Relaxed structures: Pnma Ni3B(011) on I-42m Cu2HgGeS4(110)

2 cells of Ni3B(011) on 2 of Cu2HgGeS4(110), with [01-1] along [1-10]; the film is strained by +1.6% and −1.0% in the plane and −0.3% along its normal. The learned potential PET-MAD placed the film on the substrate, for up to three pairs of terminations. DFT then relaxed up to 6 Å on each side of the interface, with the rest of the substrate held and the rest of the film rigid, and the same atoms of each slab alone.

The strained slab of Pnma Ni3B(011) alone (32 B and 96 Ni atoms), relaxed in r2SCAN+rVV10:
128
Lattice="4.6348 6.2309 0 -8.3767 6.2309 0 0 0 28" pbc="T T F"
Ni 0.866 7.115 6.612
Ni -3.321 10.23 6.611
Ni 2.393 5.338 7.448
Ni -1.795 8.454 7.448
Ni -1.647 1.449 7.626
Ni -5.834 4.564 7.626
Ni -0.013 5.109 7.632
Ni -4.201 8.225 7.632
B -0.531 7.005 7.925
B -4.719 10.121 7.923
B 0.234 1.628 8.14
B -3.954 4.744 8.141
Ni 0.607 8.998 8.138
Ni -3.582 12.113 8.137
Ni 1.808 3.072 8.262
Ni -2.381 6.188 8.263
Ni -0.524 3.219 8.931
Ni -4.713 6.335 8.931
Ni 1.216 6.767 8.984
Ni -2.972 9.883 8.983
B 1.116 4.707 9.217
B -3.073 7.823 9.217
B -2.352 2.352 9.267
B -6.541 5.468 9.266
Ni -2.761 4.269 9.592
Ni -6.95 7.384 9.591
Ni 3.109 4.765 9.653
Ni -1.079 7.88 9.654
Ni -1.06 0.95 9.96
Ni -5.248 4.066 9.96
Ni -0.649 5.46 9.995
Ni -4.837 8.576 9.995
Ni 1.119 3.423 10.816
Ni -3.069 6.538 10.816
Ni 1.11 8.283 10.874
Ni -3.078 11.398 10.874
Ni -1.339 3.163 11.185
Ni 1.568 5.836 11.173
Ni -5.527 6.279 11.185
Ni -2.621 8.952 11.173
B -1.856 5.08 11.54
B 3.546 5.906 11.534
B -6.044 8.195 11.54
B -0.642 9.022 11.534
Ni 0.481 1.241 11.861
Ni -3.707 4.357 11.862
Ni -0.814 7.031 11.888
Ni -5.002 10.146 11.887
Ni -0.123 4.797 12.527
Ni 2.778 7.482 12.525
Ni -4.311 7.912 12.527
Ni -1.41 10.597 12.525
B -0.287 2.804 12.875
B -4.476 5.92 12.875
B 0.92 6.75 12.87
B -3.268 9.865 12.87
Ni 1.691 2.868 13.231
Ni -2.497 5.983 13.231
Ni 0.407 8.662 13.231
Ni -3.781 11.777 13.231
Ni -2.033 3.54 13.567
Ni 2.128 5.295 13.566
Ni -6.222 6.655 13.567
Ni -2.06 8.41 13.566
Ni -0.281 1.523 14.435
Ni -4.47 4.639 14.435
Ni -0.309 6.393 14.432
Ni -4.497 9.509 14.432
Ni 0.155 3.95 14.769
Ni -4.033 7.065 14.769
Ni 1.887 7.501 14.77
Ni -2.302 10.616 14.77
B -3.261 3.185 15.128
B 2.134 4.011 15.127
B -7.449 6.3 15.128
B -2.055 7.126 15.127
Ni -2.218 5.134 15.473
Ni 3.704 5.565 15.474
Ni -6.407 8.249 15.473
Ni -0.484 8.681 15.474
Ni -1.527 2.895 16.114
Ni 1.362 5.581 16.123
Ni -5.715 6.01 16.114
Ni -2.827 8.697 16.123
B -0.486 4.844 16.468
B 2.931 7.129 16.483
B -4.675 7.959 16.468
B -1.257 10.245 16.483
Ni 0.283 0.973 16.837
Ni -3.905 4.088 16.837
Ni -1.003 6.769 16.806
Ni -5.192 9.885 16.806
Ni 1.181 7.876 17.125
Ni -3.007 10.991 17.125
Ni 0.728 3.391 17.178
Ni -3.46 6.507 17.178
Ni -1.704 4.477 18.004
Ni 2.904 5.843 18.038
Ni -5.892 7.593 18.004
Ni -1.284 8.959 18.038
Ni -1.277 2.048 18.335
Ni -5.466 5.163 18.335
Ni 0.424 5.659 18.384
Ni -3.764 8.774 18.384
B 0.012 7.564 18.732
B -4.177 10.679 18.732
B 0.718 2.102 18.762
B -3.47 5.217 18.762
Ni -3.566 3.144 19.016
Ni -7.754 6.26 19.016
Ni 2.374 3.581 19.067
Ni -1.815 6.697 19.067
Ni 0.032 3.737 19.724
Ni -4.156 6.852 19.724
B 1.598 5.166 19.839
B -2.59 8.282 19.839
Ni 1.689 7.142 19.865
Ni -2.499 10.258 19.865
B -1.825 2.917 20.061
B -6.013 6.033 20.061
Ni -2.354 4.808 20.357
Ni 3.473 5.349 20.37
Ni -6.542 7.924 20.357
Ni -0.715 8.464 20.37
Ni -0.573 1.471 20.551
Ni -4.762 4.587 20.551
Ni -3.212 2.806 21.385
Ni -7.4 5.921 21.385
